Relaxed structures: amorphous Si50Ca33P17 oxide

A learned potential made each cell by melting and quenching, and DFT then relaxed it at 0 K.

A cell of the glass, with its volume free (Ca12O63P6Si18), relaxed in r2SCAN+rVV10:
99
Lattice="11.1756 0 0 0 11.1756 0 0 0 11.1756" pbc="T T T"
O 6.744 8.409 0.049
O 9.742 3.741 0.235
O 7.843 6.064 0.235
O 11.084 10.276 0.159
O 2.796 1.893 0.57
P 3.38 7.868 0.69
O 2.611 9.237 0.883
O 7.878 2.122 1.081
O 2.309 6.747 1.07
O 0.064 5.567 1.194
O 6.688 10.838 1.275
O 5.306 1.921 1.42
Si 10.249 4.342 1.642
O 4.515 7.862 1.648
Si 11.105 9.698 1.676
Si 6.731 1.256 1.827
Si 7.915 6.142 1.83
O 0.266 8.116 1.838
Si 3.762 1.682 1.876
Si 0.953 6.651 2.04
O 3.702 0.064 2.196
O 8.5 7.533 2.342
O 9.653 9.923 2.341
Si 2.599 10.065 2.306
O 8.854 4.931 2.363
O 6.398 5.86 2.366
O 1.062 10.576 2.469
O 10.788 3.385 2.798
O 3.341 2.489 3.175
Ca 5.445 9.356 3.208
Si 8.881 8.813 3.261
O 7.003 1.412 3.399
O 1.332 6.117 3.479
O 3.003 9.236 3.603
O 4.381 5.134 3.693
P 5.657 5.916 3.739
Ca 8.716 2.995 3.92
O 7.577 9.44 3.885
Ca 1.552 3.556 4.037
O 5.508 7.321 4.237
O 9.989 8.37 4.384
O 6.648 5.058 4.642
Ca 3.047 7.145 4.582
Ca 4.89 3.024 4.808
O 0.997 1.525 5.097
O 9.404 1.369 5.248
O 8.988 6.093 5.215
O 5.134 10.536 5.177
Ca 7.649 11.166 5.223
Ca 2.161 10.634 5.349
Si 9.803 7.42 5.676
Si 7.736 5.277 5.894
Si 10.845 1.296 5.957
O 3.589 1.119 6.121
O 6.06 1.478 6.1
O 2.81 3.969 6.123
P 4.947 0.447 6.233
O 8.193 3.796 6.175
O 0.035 7.012 6.333
O 2.218 8.534 6.272
O 3.991 6.199 6.388
O 10.933 10.781 6.42
O 8.856 8.224 6.748
O 5.192 4.019 6.878
P 3.86 4.779 6.937
O 7.138 6.273 7.034
Si 1.177 7.779 7.241
O 10.856 2.131 7.327
O 5.014 10.916 7.635
O 7.705 11.107 7.609
Ca 8.545 2.156 7.671
Si 7.673 7.668 7.7
Ca 2.057 2.236 7.756
O 6.424 8.746 7.815
P 0.281 10.46 7.864
O 0.273 8.944 8.029
O 1.619 11.108 8.004
Si 6.453 10.375 8.235
Ca 4.21 7.401 8.31
O 3.528 4.888 8.429
O 1.822 6.897 8.366
O 10.375 10.9 8.858
O 8.202 7.451 9.211
O 3.877 2.17 9.432
Ca 5.534 4.004 9.392
O 5.876 6.314 9.619
O 7.757 2.977 9.689
O 6.201 10.543 9.83
O 1.661 3.21 9.925
Ca 2.057 5.538 10.087
Si 7.081 7.04 10.353
O 3.579 7.644 10.412
Si 9.943 10.967 10.425
P 3.034 2.853 10.503
O 9.695 1.354 10.587
O 8.602 10.144 10.704
Si 8.7 2.599 10.923
O 3.739 4.109 11.023
Si 7.05 9.987 11.087

A cell of the glass, with its volume free (Ca12O63P6Si18), relaxed in r2SCAN+rVV10:
99
Lattice="10.9307 0 0 0 10.9307 0 0 0 10.9307" pbc="T T T"
Si 2.094 2.333 0.142
Si 0.206 4.479 0.125
O 4.116 10.184 0.223
O 9.564 1.052 0.371
O 8.61 7.287 0.408
O 5.447 4.862 0.515
O 10.837 9.556 0.491
O 6.494 2.035 0.682
O 5.29 8.067 1.123
O 2.772 8.329 1.203
P 4.14 9.019 1.184
Si 9.872 10.566 1.25
O 8.145 4.353 1.645
Ca 10.669 7.244 1.636
O 1.586 2.261 1.701
O 10.921 4.617 1.69
O 8.484 10.134 1.886
Ca 7.354 8.232 2.014
Si 5.226 4.877 2.083
P 6.216 2.029 2.163
O 5.026 1.03 2.362
Ca 9.494 2.734 2.398
O 10.699 0.451 2.48
O 5.62 3.37 2.688
O 3.829 5.371 2.672
P 7.945 5.309 2.793
O 6.458 5.836 2.767
O 4.293 9.571 2.752
Si 1.099 1.269 2.937
O 8.833 6.499 2.925
O 7.418 1.664 3.022
O 2.433 0.388 3.098
Si 4.018 0.165 3.292
Ca 1.892 4.171 3.335
O 10.44 8.791 3.252
O 1.311 6.44 3.524
Ca 3.294 7.49 3.473
O 0.442 2.247 4.03
O 8.093 4.415 4.105
O 7.338 8.812 4.228
Ca 8.484 10.723 4.195
O 1.798 9.051 4.374
O 3.18 2.82 4.547
P 0.305 9.039 4.493
O 4.432 0.451 4.828
Si 0.927 6.456 5.071
O 10.602 10.181 5.304
O 0.237 5.031 5.365
O 7.107 6.389 5.479
O 10.923 7.752 5.49
Si 6.878 7.985 5.486
Si 3.714 1.761 5.556
Si 7.647 4.884 5.647
O 5.244 8.267 5.687
O 2.333 6.573 5.94
O 6.472 3.959 6.194
Ca 10.927 1.42 6.332
O 8.598 0.854 6.439
O 2.442 1.013 6.393
O 8.909 4.684 6.591
O 4.657 2.242 6.779
Si 10.51 4.656 6.849
O 4.084 4.844 6.767
O 7.66 8.485 6.845
O 3.206 9.601 6.787
Si 4.526 8.703 7.082
Si 5.218 3.717 7.182
Si 3.191 6.08 7.23
O 0.178 3.323 7.393
Ca 10.374 8.928 7.502
P 2.497 10.82 7.485
O 10.843 6.011 7.703
O 4.09 7.318 7.785
O 1.048 10.537 7.772
Si 8.287 0.927 8.019
O 5.57 9.522 8.026
Si 7.13 9.046 8.284
O 2.299 5.67 8.552
O 8.064 10.3 8.613
O 3.27 0.226 8.714
O 9.817 1.24 8.659
O 7.199 1.82 8.751
O 5.404 3.837 8.754
Si 0.868 6.504 8.91
O 1.209 8.044 8.882
O 9.416 7.8 9.036
O 8.115 5.67 9.472
O 7.027 7.95 9.476
Ca 5.213 1.002 9.806
P 8.363 7.096 9.852
Si 10.353 1.753 10.073
Ca 3.83 4.575 10.077
O 1.029 1.384 10.24
Ca 7.207 3.806 10.213
Ca 1.81 9.716 10.289
O 10.116 3.363 10.378
O 0.298 5.955 10.359
O 3.619 2.273 10.744
O 1.698 3.891 10.71

A cell of the glass, with its volume free (Ca12O63P6Si18), relaxed in r2SCAN+rVV10:
99
Lattice="11.2562 0 0 0 11.2562 0 0 0 11.2562" pbc="T T T"
O 4.902 3.64 0.004
O 2.523 4.825 0.481
P 6.409 6.395 0.512
Si 8.568 1.965 0.552
O 7.499 7.443 0.62
Ca 7.539 9.803 0.654
Si 1.029 5.164 0.82
O 7.082 2.552 0.853
O 0.875 6.8 1.073
O 5.411 9.296 1.488
O 3.083 8.25 1.675
O 9.399 1.687 1.89
O 5.856 6.029 1.865
O 0.401 4.212 1.978
Ca 4.249 4.157 2.081
O 9.277 8.939 2.202
P 4.122 9.307 2.24
Si 1.727 7.536 2.265
O 3.424 10.608 2.408
O 10.998 10.909 2.681
O 0.701 8.557 2.937
O 5.257 2.04 3.012
O 2.542 2.875 2.992
Si 10.212 1.019 3.072
Ca 7.805 7.322 3.059
Si 10.547 9.378 3.077
Si 1.054 3.372 3.218
O 2.267 6.332 3.234
O 0.084 2.105 3.617
O 4.362 8.678 3.713
O 9.564 5.995 3.845
Ca 3.384 0.939 3.922
O 5.739 4.193 4.232
O 6.805 9.036 4.249
O 9.316 0.726 4.342
P 5.62 2.688 4.326
O 1.033 4.342 4.548
Si 1.975 5.688 4.716
O 10.142 9.242 4.68
O 7.001 2.041 4.863
P 5.406 9.023 4.883
O 8.755 3.908 5.01
P 8.893 5.476 5.066
O 7.582 6.164 5.322
O 4.619 2.246 5.383
O 1.019 6.775 5.448
O 5.138 10.451 5.406
Ca 7.724 10.892 5.423
O 3.264 5.288 5.544
Ca 10.702 1.502 5.879
O 5.173 7.985 5.936
Si 7.879 2.896 5.967
O 2.331 1.144 6.06
O 0.831 10.359 6.089
Ca 5.437 5.72 6.199
Si 10.606 9.639 6.19
O 9.794 5.603 6.368
Ca 3.074 3.255 6.564
O 9.646 10.719 6.838
O 8.819 1.996 6.867
O 6.862 3.701 6.948
Si 0.881 7.281 6.949
Si 1.72 0.07 7.045
O 10.879 8.297 7.084
O 0.027 3.453 7.256
O 2.268 7.935 7.412
O 7.34 9.615 7.434
Si 10.591 4.915 7.574
O 6.351 1.159 7.816
Ca 5.158 10.557 7.753
O 0.633 0.942 7.969
O 0.467 6.042 7.978
O 2.71 10.448 8.021
Si 6.106 2.735 8.114
O 4.632 3.276 8.132
O 4.501 6.068 8.417
Si 0.726 2.493 8.487
Ca 8.429 0.501 8.637
O 2.141 3.089 8.687
O 6.611 7.609 8.718
Si 2.55 8.897 8.698
P 7.479 8.924 8.794
O 9.65 4.712 8.882
O 4.138 8.648 9.113
Si 5.076 7.279 9.23
O 8.877 8.597 9.279
O 6.915 3.031 9.519
O 10.98 2.592 9.736
Ca 3.542 4.442 9.748
O 1.4 8.711 9.755
O 6.775 9.894 9.759
Ca 10.82 7.593 10.092
Si 10.22 3.946 10.215
O 11.207 5.097 10.811
O 5.235 6.89 10.832
O 8.542 0.648 10.907
Si 6.45 3.555 10.995
O 7.033 5.136 11.066
O 9.186 3.391 11.251

A cell of the glass, with its volume free (Ca12O63P6Si18), relaxed in r2SCAN+rVV10:
99
Lattice="10.9758 0 0 0 10.9758 0 0 0 10.9758" pbc="T T T"
Si 0.885 3.683 0.046
P 8.603 10.803 0.138
O 10.14 10.792 0.125
Ca 1.496 10.242 0.373
O 2.149 4.52 0.52
O 0.939 2.198 0.629
O 10.588 4.673 0.676
O 5.093 6.962 0.664
O 4.708 3.041 0.757
O 8.252 9.332 0.752
O 8.323 6.829 0.913
Si 9.294 8.096 0.916
O 2.679 8.202 0.937
O 8.106 0.78 1.209
Ca 1.234 6.5 1.173
P 4.72 10.922 1.36
O 3.245 0.31 1.499
Si 4.132 7.951 1.529
O 8.931 3.237 1.827
O 4.933 9.361 1.805
Ca 10.307 1.31 1.953
Ca 2.804 2.598 2.077
P 9.981 4.26 2.093
Ca 6.663 2.768 2.17
O 10.163 8.248 2.289
O 5.563 0.636 2.423
O 6.839 5.03 2.4
Si 7.85 6.237 2.362
O 0.739 10.38 2.655
O 9.412 5.566 2.751
O 0.169 3.856 2.957
O 4.079 7.199 2.995
Ca 6.976 9.71 3.198
O 7.367 7.416 3.323
Si 10.665 9.41 3.324
O 1.478 6.475 3.439
O 9.297 10.316 3.649
O 5.176 3.589 3.862
Si 2.85 6.996 4.036
O 9.803 1.773 4.062
O 3.141 1.853 4.233
Ca 6.062 5.725 4.477
P 9.245 0.567 4.715
O 7.649 0.673 4.725
O 0.018 8.681 4.748
Ca 10.708 5.34 4.803
O 2.62 8.436 4.841
Si 4.374 2.658 4.866
O 5.47 9.558 4.889
O 3.487 5.915 5.105
Ca 3.606 10.754 5.068
O 8.367 5.341 5.434
O 5.323 1.495 5.558
O 1.381 4.201 5.792
Si 1.25 8.567 5.763
O 7.55 2.934 5.898
O 9.834 0.196 6.013
Si 6.895 1.465 5.991
Si 2.821 4.776 6.065
Si 6.279 8.909 6.105
O 7.824 9.047 6.119
O 3.891 3.55 6.197
O 5.654 7.316 6.384
Si 8.218 4.252 6.562
O 1.142 7.167 6.599
O 1.54 9.872 6.65
O 9.703 3.961 7.284
O 3.211 0.496 7.397
O 7.071 0.763 7.377
O 2.742 5.325 7.633
O 5.503 9.351 7.607
Ca 1.984 2.693 7.766
O 7.203 4.61 7.821
O 3.349 7.818 7.819
Si 4.953 7.816 7.789
Ca 8.871 10.195 7.757
Si 2.114 6.796 7.892
P 1.925 10.783 7.94
O 0.834 0.838 8.09
O 10.168 8.485 8.285
Ca 5.389 0.452 8.787
Si 9.952 4.299 8.866
O 9.841 5.896 9.067
O 5.509 7.107 9.095
O 1.23 6.889 9.226
Si 10.594 7.339 9.233
O 2.159 9.949 9.162
O 0.429 3.73 9.395
Si 7.238 4.114 9.359
O 3.607 2.575 9.452
O 6.046 2.989 9.625
O 8.726 3.564 9.671
O 7.946 10.869 9.772
O 4.423 4.891 10.017
P 4.597 3.348 10.264
Si 5.481 6.116 10.349
O 6.882 5.318 10.375
O 10.498 7.796 10.834
O 5.195 0.03 10.921

A cell of the glass, with its volume free (Ca12O63P6Si18), relaxed in r2SCAN+rVV10:
99
Lattice="11.1154 0 0 0 11.1154 0 0 0 11.1154" pbc="T T T"
O 8.65 5.671 0.059
P 8.128 4.194 0.197
Si 5.453 0.905 0.269
O 5.074 6.667 0.271
O 6.867 0.119 0.416
O 9.358 3.393 0.615
Ca 1.498 8.389 0.599
O 8.961 9.708 0.634
O 6.544 8.715 0.838
O 0.783 3.057 1.067
O 1.671 0.579 1.235
O 7.066 3.923 1.163
Si 7.444 9.996 1.282
O 4.91 1.298 1.723
O 3.226 9.209 1.732
Si 5.153 6.114 1.797
O 4.417 4.717 1.949
Si 0.865 1.69 2.098
O 6.76 6.147 2.208
O 1.206 6.61 2.204
Ca 2.174 4.573 2.34
O 10.519 1.306 2.548
Ca 3.258 0.23 2.747
O 0.285 9.019 2.72
Ca 5.761 3.133 2.758
O 7.619 10.197 2.847
O 4.55 7.169 2.857
Si 3.691 8.506 3.075
O 1.9 2.194 3.262
Si 0.955 7.71 3.339
Ca 9.969 10.585 3.482
Si 7.567 6.066 3.56
O 9.005 6.859 3.558
O 7.904 4.503 3.927
O 2.415 8.021 4.042
O 4.384 9.6 4.042
O 2.518 4.724 4.513
O 10.193 3.731 4.653
O 6.752 6.787 4.715
O 0.031 7.249 4.68
O 5.136 3.838 4.807
P 9.645 7.513 4.838
O 8.037 2.273 4.947
P 8.753 3.596 4.934
Ca 6.404 9.936 4.851
O 9.195 8.915 5.033
Ca 1.106 2.903 5.32
Si 3.854 4.656 5.37
O 0.108 0.5 5.533
O 5.146 0.577 5.906
O 4.43 6.15 5.868
O 9.266 6.655 6.077
Si 5.874 6.876 6.083
Ca 3.394 8.481 6.084
O 2.466 0.66 6.285
O 1.353 9.511 6.339
Ca 6.192 2.55 6.358
O 8.409 4.219 6.394
O 5.654 8.413 6.364
P 1.07 10.996 6.517
O 3.351 3.831 6.711
Si 3.99 0.592 7.017
Si 8.369 5.715 7.065
O 6.817 6.097 7.16
O 0.033 2.936 7.475
O 2.574 7.318 7.773
O 3.989 10.33 7.908
O 0.628 0.045 7.982
O 4.117 1.832 8.021
O 1.203 5.295 7.995
O 7.345 1.921 8.236
Ca 9.633 1.237 8.269
Si 3.726 3.535 8.283
O 5.413 3.766 8.478
O 9.02 5.917 8.522
Ca 0.887 8.736 8.501
Si 0.81 3.788 8.563
P 2.31 6.168 8.731
O 3.506 5.216 8.919
O 2.249 3.07 9.023
Si 6.523 2.838 9.249
O 8.999 10.211 9.221
Si 3.981 9.922 9.515
O 5.025 8.724 9.713
O 7.108 7.275 9.794
O 2.465 9.582 9.848
O 7.698 3.863 9.862
O 11.09 4.157 9.921
Si 8.581 6.682 9.884
O 1.714 6.763 9.99
O 9.633 7.908 10.111
Ca 1.556 0.591 10.165
O 10.66 1.617 10.237
P 9.636 9.509 10.368
O 4.378 0.064 10.475
O 5.765 2.223 10.515
O 0.006 9.739 10.505
Si 5.918 7.868 10.725
Si 10.772 3 11.009

A cell of the glass, with its volume free (Ca11O62P6Si18), relaxed in r2SCAN+rVV10:
97
Lattice="11.097 0 0 0 11.097 0 0 0 11.097" pbc="T T T"
O 6.035 5.172 0.29
O 2.42 9.264 0.365
Si 6.858 3.78 0.492
O 4.213 7.115 0.586
O 6.637 9.193 1.029
O 0.331 1.713 1.089
O 10.728 5.176 1.059
O 8.749 6.768 1.442
O 7.164 3.535 2.045
P 10 6.073 2.022
O 2.276 0.693 2.203
Si 3.947 7.484 2.169
P 1.176 1.737 2.328
O 4.501 9.017 2.287
O 10.927 7.306 2.44
P 6.098 9.484 2.421
O 1.907 3.133 2.561
O 2.455 7.388 2.631
O 4.642 2.922 2.731
O 5.872 10.922 2.781
O 4.981 6.474 2.901
Si 6.164 3.189 3.263
O 9.527 5.357 3.304
O 0.19 1.506 3.477
Si 1.086 7.146 3.507
O 6.657 8.626 3.543
Si 3.238 3.28 3.565
Ca 7.678 6.583 3.651
Ca 3.818 0.155 3.815
O 6.779 1.998 4.114
O 3.488 4.788 4.099
O 1.035 5.734 4.132
O 6.139 4.557 4.185
Si 4.858 5.616 4.304
O 0.984 8.44 4.532
O 3.095 2.176 4.682
Si 0.208 1.018 5.058
O 7.455 10.68 5.131
O 1.495 11.066 5.082
Ca 10.788 4.514 5.238
O 3.415 9.365 5.19
O 10.056 11.059 5.171
Si 6.656 0.991 5.372
Si 1.844 9.49 5.388
O 5.301 6.601 5.464
O 9.007 8.582 5.525
O 5.17 0.565 5.763
Ca 5.543 8.933 5.78
Si 8.862 10.208 5.779
O 0.163 2.325 5.916
O 8.52 6.159 5.967
O 7.464 1.824 6.521
O 1.207 5.359 6.721
P 8.608 7.521 6.683
Ca 3.631 1.975 6.807
O 3.927 4.264 6.76
O 1.309 9.379 6.997
O 7.181 7.906 7.101
Si 2.691 5.149 7.217
Ca 6.324 5.686 7.328
O 3.355 6.759 7.346
O 8.647 10.395 7.364
O 9.659 7.594 7.762
O 2.34 0.444 7.913
O 10.96 0.14 8.02
P 1.24 10.552 8.022
Si 7.53 2.07 8.104
O 7.522 3.702 8.299
Ca 0.229 6.289 8.566
O 4.456 8.677 8.622
O 6.174 1.396 8.721
P 3.726 7.382 8.685
Si 9.414 10.989 8.663
O 8.845 1.441 8.817
O 2.364 4.799 8.817
O 10.011 4.582 9.055
O 4.115 2.835 9.212
O 7.735 6.101 9.246
Si 8.444 4.689 9.321
O 4.675 6.287 9.359
O 1.293 9.882 9.405
O 2.408 7.462 9.489
Si 5.139 1.758 9.931
Si 2.863 3.685 9.876
O 9.327 10.106 9.94
O 1.715 2.704 10.291
Si 1.466 8.545 10.421
O 4.326 0.521 10.504
O 0.11 7.746 10.456
Ca 8.881 7.99 10.511
O 8.259 3.897 10.791
Ca 10.697 3.392 10.903
Si 4.614 5.736 10.942
Ca 4.702 9.484 10.888
Ca 2.064 0.521 10.965
O 5.984 2.547 11.056
O 3.5 4.593 11.095
